Relaxed structures: P4/nmm BiOCl(001) on F-43m CdSe(100)

5 cells of BiOCl(001) on 4 of CdSe(100), with [2-10] along [01-1]; the film is strained by −0.7% and −0.7% in the plane and +1.3% along its normal. The learned potential PET-MAD placed the film on the substrate, for up to three pairs of terminations. DFT then relaxed up to 6 Å on each side of the interface, with the rest of the substrate held and the rest of the film rigid, and the same atoms of each slab alone.

The interface (30 Bi, 32 Cd, 30 Cl, 30 O and 32 Se atoms), relaxed in r2SCAN+rVV10:
154
Lattice="0 8.6421 0 -8.6421 0 0 0 0 60.48" pbc="T T F"
Cd -4.329 4.314 7.752
Cd -0.008 8.635 7.752
Se -2.452 -0.001 7.87
Se -6.773 4.32 7.87
Se -1.885 4.318 7.87
Se -6.206 8.639 7.87
Cd -6.486 2.158 9.426
Cd -2.165 2.159 9.43
Cd -6.486 6.48 9.43
Cd -2.165 6.479 9.426
Se -0.004 2.148 10.977
Se -4.327 2.174 10.977
Se -4.325 6.469 10.977
Se -0.006 6.495 10.977
Cd -4.321 0 12.494
Cd 0 0 12.494
Cd -4.321 4.321 12.494
Cd 0 4.321 12.494
Se -6.482 0 14.021
Se -2.16 0 14.021
Se -6.482 4.321 14.021
Se -2.16 4.321 14.021
Cd -6.482 2.16 15.549
Cd -2.16 2.16 15.549
Cd -6.482 6.482 15.549
Cd -2.16 6.482 15.549
Se -4.321 2.16 17.077
Se 0 2.16 17.077
Se -4.321 6.482 17.077
Se 0 6.482 17.077
Cd -4.321 0 18.605
Cd 0 0 18.605
Cd -4.321 4.321 18.605
Cd 0 4.321 18.605
Se -6.482 0 20.132
Se -2.16 0 20.132
Se -6.482 4.321 20.132
Se -2.16 4.321 20.132
Cd -6.482 2.16 21.66
Cd -2.16 2.16 21.66
Cd -6.482 6.482 21.66
Cd -2.16 6.482 21.66
Se -4.321 2.16 23.188
Se 0 2.16 23.188
Se -4.321 6.482 23.188
Se 0 6.482 23.188
Cd -4.321 0 24.715
Cd 0 0 24.715
Cd -4.321 4.321 24.715
Cd 0 4.321 24.715
Se -6.495 4.341 26.248
Se -2.147 4.35 26.23
Se -6.468 8.614 26.248
Se -2.172 8.613 26.231
Cd -2.156 2.161 27.708
Cd -6.484 2.156 27.751
Cd -6.477 6.476 27.836
Cd -2.15 6.481 27.811
Se -0.021 1.928 29.292
Se -4.3 2.388 29.282
Se -4.3 6.129 29.389
Se -0.004 6.83 29.396
Cd -0.088 4.37 29.61
Cd -4.222 8.588 29.592
Cl -1.239 4.661 32.522
Cl -2.974 8.213 32.52
Cl -6.431 6.433 32.59
Cl -8.117 1.221 32.65
Cl -4.729 3.002 32.659
Bi -3.853 5.567 33.936
Bi -0.356 7.303 33.934
Bi -5.571 0.391 33.966
Bi -2.105 2.111 33.951
Bi -7.28 3.833 33.967
O -1.241 0.377 35.207
O -3.826 1.248 35.222
O -6.425 2.112 35.238
O -0.383 2.978 35.221
O -2.968 3.85 35.206
O -5.559 4.713 35.221
O -8.156 5.572 35.211
O -2.106 6.434 35.191
O -4.696 7.295 35.212
O -7.293 8.155 35.221
Bi -8.164 1.25 36.481
Bi -4.686 2.976 36.481
Bi -1.245 4.715 36.464
Bi -6.427 6.434 36.48
Bi -2.963 8.152 36.465
Cl -5.561 0.384 37.823
Cl -2.105 2.113 37.823
Cl -7.29 3.841 37.823
Cl -3.833 5.57 37.823
Cl -0.376 7.298 37.823
Cl -8.154 1.251 40.039
Cl -4.697 2.979 40.039
Cl -1.24 4.708 40.039
Cl -6.425 6.436 40.039
Cl -2.968 8.165 40.039
Bi -5.564 0.387 41.384
Bi -2.108 2.115 41.384
Bi -7.293 3.844 41.384
Bi -3.836 5.572 41.384
Bi -0.379 7.3 41.384
O -1.243 0.386 42.654
O -3.836 1.25 42.654
O -6.428 2.114 42.654
O -0.379 2.978 42.654
O -2.971 3.843 42.654
O -5.565 4.707 42.654
O -8.157 5.571 42.654
O -2.108 6.435 42.654
O -4.7 7.299 42.654
O -7.293 8.164 42.654
Bi -8.154 1.251 43.923
Bi -4.697 2.98 43.923
Bi -1.24 4.708 43.923
Bi -6.426 6.437 43.923
Bi -2.969 8.165 43.923
Cl -5.561 0.384 45.27
Cl -2.105 2.113 45.27
Cl -7.29 3.841 45.27
Cl -3.833 5.57 45.27
Cl -0.376 7.298 45.27
Cl -8.154 1.251 47.485
Cl -4.697 2.979 47.485
Cl -1.24 4.708 47.485
Cl -6.425 6.436 47.485
Cl -2.968 8.165 47.485
Bi -5.567 0.392 48.835
Bi -2.11 2.12 48.835
Bi -7.295 3.848 48.835
Bi -3.838 5.577 48.835
Bi -0.382 7.305 48.835
O -1.244 0.389 50.096
O -3.837 1.253 50.096
O -6.429 2.118 50.096
O -0.381 2.982 50.096
O -2.972 3.846 50.096
O -5.566 4.71 50.096
O -8.158 5.574 50.096
O -2.109 6.438 50.096
O -4.701 7.303 50.096
O -7.294 8.167 50.096
Bi -8.159 1.252 51.36
Bi -4.702 2.981 51.36
Bi -1.245 4.709 51.36
Bi -6.43 6.438 51.36
Bi -2.973 8.166 51.36
Cl -5.564 0.387 52.749
Cl -2.107 2.115 52.749
Cl -7.292 3.844 52.749
Cl -3.835 5.572 52.749
Cl -0.378 7.301 52.749

The strained slab of P4/nmm BiOCl(001) alone (30 Bi, 30 Cl and 30 O atoms), relaxed in r2SCAN+rVV10:
90
Lattice="0 8.6421 0 -8.6421 0 0 0 0 33.6" pbc="T T F"
Cl -8.15 1.244 6.705
Cl -4.696 2.972 6.706
Cl -1.238 4.702 6.706
Cl -6.422 6.43 6.704
Cl -2.964 8.159 6.707
Bi -5.56 0.381 8.096
Bi -2.103 2.11 8.096
Bi -7.288 3.839 8.096
Bi -3.832 5.567 8.095
Bi -0.375 7.295 8.095
O -1.239 0.382 9.359
O -3.832 1.245 9.359
O -6.425 2.11 9.36
O -0.374 2.975 9.36
O -2.968 3.838 9.36
O -5.56 4.703 9.359
O -8.153 5.567 9.359
O -2.103 6.432 9.359
O -4.696 7.296 9.36
O -7.288 8.16 9.358
Bi -8.154 1.248 10.62
Bi -4.697 2.977 10.62
Bi -1.24 4.706 10.62
Bi -6.426 6.434 10.62
Bi -2.968 8.162 10.62
Cl -5.555 0.38 11.97
Cl -2.098 2.108 11.97
Cl -7.284 3.836 11.97
Cl -3.827 5.565 11.97
Cl -0.37 7.293 11.97
Cl -8.147 1.246 14.185
Cl -4.691 2.974 14.185
Cl -1.234 4.703 14.185
Cl -6.419 6.431 14.185
Cl -2.962 8.16 14.185
Bi -5.558 0.382 15.531
Bi -2.101 2.11 15.531
Bi -7.287 3.839 15.531
Bi -3.83 5.567 15.531
Bi -0.373 7.295 15.531
O -1.237 0.381 16.801
O -3.83 1.245 16.8
O -6.422 2.109 16.801
O -0.373 2.974 16.8
O -2.965 3.838 16.801
O -5.558 4.702 16.8
O -8.15 5.566 16.801
O -2.102 6.43 16.8
O -4.694 7.295 16.801
O -7.287 8.159 16.8
Bi -8.148 1.246 18.069
Bi -4.691 2.975 18.069
Bi -1.234 4.703 18.069
Bi -6.419 6.432 18.069
Bi -2.962 8.16 18.069
Cl -5.555 0.38 19.416
Cl -2.098 2.108 19.416
Cl -7.284 3.836 19.416
Cl -3.827 5.565 19.416
Cl -0.37 7.293 19.416
Cl -8.147 1.246 21.632
Cl -4.691 2.974 21.632
Cl -1.234 4.703 21.632
Cl -6.419 6.431 21.632
Cl -2.962 8.16 21.632
Bi -5.56 0.387 22.982
Bi -2.104 2.115 22.982
Bi -7.289 3.843 22.982
Bi -3.832 5.572 22.982
Bi -0.375 7.3 22.982
O -1.238 0.384 24.243
O -3.831 1.248 24.242
O -6.423 2.113 24.243
O -0.374 2.977 24.242
O -2.966 3.841 24.243
O -5.559 4.705 24.242
O -8.151 5.569 24.243
O -2.103 6.434 24.242
O -4.695 7.298 24.243
O -7.288 8.162 24.242
Bi -8.152 1.248 25.506
Bi -4.695 2.976 25.506
Bi -1.239 4.704 25.506
Bi -6.424 6.433 25.506
Bi -2.967 8.161 25.506
Cl -5.557 0.382 26.896
Cl -2.1 2.11 26.896
Cl -7.286 3.839 26.896
Cl -3.829 5.567 26.896
Cl -0.372 7.296 26.896

The interface (30 Bi, 32 Cd, 30 Cl, 30 O and 32 Se atoms), relaxed in r2SCAN+rVV10:
154
Lattice="0 8.6421 0 -8.6421 0 0 0 0 60.48" pbc="T T F"
Se -6.499 4.314 6.588
Se -2.178 8.635 6.588
Cd -2.158 1.644 8.462
Cd -6.486 2.676 8.472
Cd -6.479 5.965 8.462
Cd -2.165 6.997 8.472
Se -4.322 2.162 9.918
Se -0.007 2.163 9.925
Se -4.329 6.485 9.925
Se -0.001 6.483 9.918
Cd -8.619 0.001 11.465
Cd -4.342 0.005 11.468
Cd -4.298 4.322 11.465
Cd -0.021 4.327 11.468
Se -6.482 0 12.986
Se -2.16 0 12.986
Se -6.482 4.321 12.986
Se -2.16 4.321 12.986
Cd -6.482 2.16 14.514
Cd -2.16 2.16 14.514
Cd -6.482 6.482 14.514
Cd -2.16 6.482 14.514
Se -4.321 2.16 16.042
Se 0 2.16 16.042
Se -4.321 6.482 16.042
Se 0 6.482 16.042
Cd -4.321 0 17.57
Cd 0 0 17.57
Cd -4.321 4.321 17.57
Cd 0 4.321 17.57
Se -6.482 0 19.097
Se -2.16 0 19.097
Se -6.482 4.321 19.097
Se -2.16 4.321 19.097
Cd -6.482 2.16 20.625
Cd -2.16 2.16 20.625
Cd -6.482 6.482 20.625
Cd -2.16 6.482 20.625
Se -4.321 2.16 22.153
Se 0 2.16 22.153
Se -4.321 6.482 22.153
Se 0 6.482 22.153
Cd -4.321 0 23.68
Cd 0 0 23.68
Cd -4.321 4.321 23.68
Cd 0 4.321 23.68
Se -6.482 0 25.208
Se -2.16 0 25.208
Se -6.482 4.321 25.208
Se -2.16 4.321 25.208
Cd -2.069 6.499 26.648
Cd -6.425 6.462 26.661
Cd -2.293 2.119 26.825
Cd -6.589 2.189 26.806
Se -4.224 6.564 28.126
Se -8.555 6.494 28.174
Se -0.094 1.781 28.347
Se -4.438 2.502 28.401
Cd -0.523 4.114 29.17
Cd -4.974 0.203 29.301
Cd -3.832 5.936 30.635
Cd -8.223 6.863 30.789
Se -1.485 5.174 31.41
Se -5.83 7.518 31.433
Cl -7.084 4.631 33.738
Cl -0.221 8.111 33.695
Cl -5.349 1.294 33.814
Cl -1.958 2.807 33.819
Cl -3.65 6.362 33.865
Bi -1.069 5.492 35.124
Bi -6.233 7.232 35.121
Bi -2.786 0.344 35.164
Bi -7.971 2.051 35.159
Bi -4.524 3.748 35.166
O -7.115 0.321 36.397
O -1.058 1.175 36.417
O -3.654 2.043 36.439
O -6.249 2.915 36.422
O -0.192 3.77 36.402
O -2.775 4.632 36.419
O -5.39 5.512 36.407
O -7.974 6.368 36.377
O -1.913 7.222 36.402
O -4.527 8.099 36.415
Bi -5.389 1.167 37.684
Bi -1.919 2.919 37.686
Bi -7.109 4.652 37.663
Bi -3.65 6.366 37.659
Bi -0.196 8.084 37.658
Cl -2.788 0.317 39.018
Cl -7.974 2.045 39.018
Cl -4.517 3.773 39.018
Cl -1.06 5.502 39.018
Cl -6.245 7.23 39.018
Cl -5.381 1.183 41.234
Cl -1.924 2.912 41.234
Cl -7.109 4.64 41.234
Cl -3.652 6.368 41.234
Cl -0.195 8.097 41.234
Bi -2.791 0.319 42.58
Bi -7.977 2.047 42.58
Bi -4.52 3.776 42.58
Bi -1.063 5.504 42.58
Bi -6.248 7.232 42.58
O -7.112 0.318 43.849
O -1.063 1.182 43.849
O -3.655 2.046 43.849
O -6.248 2.911 43.849
O -0.198 3.775 43.849
O -2.792 4.639 43.849
O -5.384 5.503 43.849
O -7.977 6.367 43.849
O -1.927 7.232 43.849
O -4.52 8.096 43.849
Bi -5.381 1.183 45.118
Bi -1.924 2.912 45.118
Bi -7.109 4.64 45.118
Bi -3.652 6.369 45.118
Bi -0.196 8.097 45.118
Cl -2.788 0.317 46.465
Cl -7.974 2.045 46.465
Cl -4.517 3.773 46.465
Cl -1.06 5.502 46.465
Cl -6.245 7.23 46.465
Cl -5.381 1.183 48.68
Cl -1.924 2.912 48.68
Cl -7.109 4.64 48.68
Cl -3.652 6.368 48.68
Cl -0.195 8.097 48.68
Bi -2.794 0.324 50.031
Bi -7.979 2.052 50.031
Bi -4.522 3.78 50.031
Bi -1.065 5.509 50.031
Bi -6.251 7.237 50.031
O -7.113 0.321 51.291
O -1.064 1.185 51.291
O -3.656 2.05 51.291
O -6.25 2.914 51.291
O -0.199 3.778 51.291
O -2.793 4.642 51.291
O -5.385 5.507 51.291
O -7.978 6.371 51.291
O -1.928 7.235 51.291
O -4.521 8.099 51.291
Bi -5.386 1.185 52.555
Bi -1.929 2.913 52.555
Bi -7.114 4.641 52.555
Bi -3.657 6.37 52.555
Bi -0.2 8.098 52.555
Cl -2.79 0.319 53.944
Cl -7.976 2.047 53.944
Cl -4.519 3.776 53.944
Cl -1.062 5.504 53.944
Cl -6.247 7.233 53.944
